Relaxed point defects in Cu7NiAl6 (R-3m)

Each is one defect in a periodic cell, named by the atoms that it adds and removes. Nearby atoms may have rearranged, and its site needn't be the most stable one. Unless it was free, the lattice is the bulk crystal's, which may come from another functional.

One Cu vacancy (Al42Cu48Ni7), relaxed in r2SCAN:
97
Lattice="10.3195 -3.5748 0 -8.2556 -7.1496 0 6.1917 5.958 -11.8183" pbc="T T T"
Cu -2.059 -1.195 -11.771
Cu 2.071 -1.197 -11.811
Cu 4.11 2.375 -11.8
Cu 12.379 2.397 -11.814
Cu 14.434 1.193 -10.984
Cu 0.006 -2.392 -10.918
Cu 4.139 -2.388 -10.908
Cu 8.261 -2.362 -10.942
Cu 2.052 1.178 -10.905
Cu 6.197 1.203 -10.927
Cu 10.316 1.186 -10.937
Al 2.067 -3.576 -10.207
Al 6.212 -3.586 -10.214
Al -0.013 -0.011 -10.194
Al 4.13 0 -10.215
Al 8.251 0.006 -10.197
Al 12.39 0 -10.226
Al 6.172 3.59 -10.213
Cu 4.128 -4.765 -9.314
Cu 2.071 -1.193 -9.3
Cu 6.186 -1.196 -9.319
Cu 10.324 -1.187 -9.331
Cu 4.116 2.369 -9.297
Cu 8.246 2.394 -9.328
Cu 8.261 -4.77 -9.243
Al 6.19 -5.96 -8.424
Al 0.003 -2.387 -8.398
Al 4.134 -2.388 -8.387
Al 8.258 -2.38 -8.411
Al 2.05 1.187 -8.385
Al 6.194 1.195 -8.399
Al 10.316 1.192 -8.409
Cu -2.07 -3.56 -7.601
Cu 2.057 -3.576 -7.605
Cu 6.21 -3.584 -7.6
Cu -0.019 -0.015 -7.588
Cu 4.128 0.003 -7.609
Cu 8.259 -0.01 -7.598
Cu 12.391 0.008 -7.614
Al -0.005 -4.77 -6.721
Al 4.128 -4.761 -6.722
Al 2.074 -1.196 -6.709
Al 6.191 -1.184 -6.716
Al 10.328 -1.192 -6.723
Al 4.119 2.378 -6.71
Al 8.255 -4.769 -6.59
Ni 2.063 -5.957 -5.918
Ni 6.174 -5.965 -5.923
Ni 0.015 -2.394 -5.911
Ni 4.164 -2.393 -5.896
Ni 8.26 -2.363 -5.921
Ni 2.04 1.169 -5.891
Ni 6.181 1.219 -5.903
Al 4.12 -7.161 -5.097
Al 2.081 -3.575 -5.093
Al 6.25 -3.606 -5.077
Al -2.065 -3.516 -5.075
Al -0.058 -0.031 -5.068
Al 4.126 -0.001 -5.082
Al 8.248 0.014 -5.09
Cu 4.16 -4.783 -4.203
Cu -4.114 -4.747 -4.186
Cu 0.006 -4.73 -4.197
Cu 2.033 -1.187 -4.185
Cu 6.198 -1.218 -4.191
Cu 10.293 -1.202 -4.201
Al 6.308 -5.894 -3.461
Al 8.256 -2.506 -3.453
Al -0.116 -2.316 -3.45
Al -2.049 -5.974 -3.416
Al 2.067 -5.955 -3.415
Al 4.106 -2.386 -3.412
Al 2.071 1.211 -3.405
Cu 0.023 -7.218 -2.534
Cu 4.183 -7.093 -2.543
Cu -2.066 -3.595 -2.5
Cu 1.987 -3.551 -2.541
Cu 6.177 -3.564 -2.507
Cu 0.016 0.009 -2.489
Cu 4.131 0.002 -2.498
Al 8.255 -4.765 -1.678
Al 2.099 -8.326 -1.616
Al -4.151 -4.761 -1.59
Al -0.002 -4.799 -1.607
Al 4.095 -4.744 -1.616
Al 2.069 -1.209 -1.594
Al 6.206 -1.178 -1.593
Cu -6.202 -5.987 -0.875
Cu 2.064 -5.963 -0.87
Cu -2.085 -5.938 -0.896
Cu 6.192 -5.929 -0.917
Cu -0.022 -2.391 -0.904
Cu 4.149 -2.375 -0.887
Cu 8.278 -2.394 -0.905
Cu 4.143 -7.155 -0.031
Cu -0.014 -7.142 -0.02
Cu 2.068 -3.57 -0.03
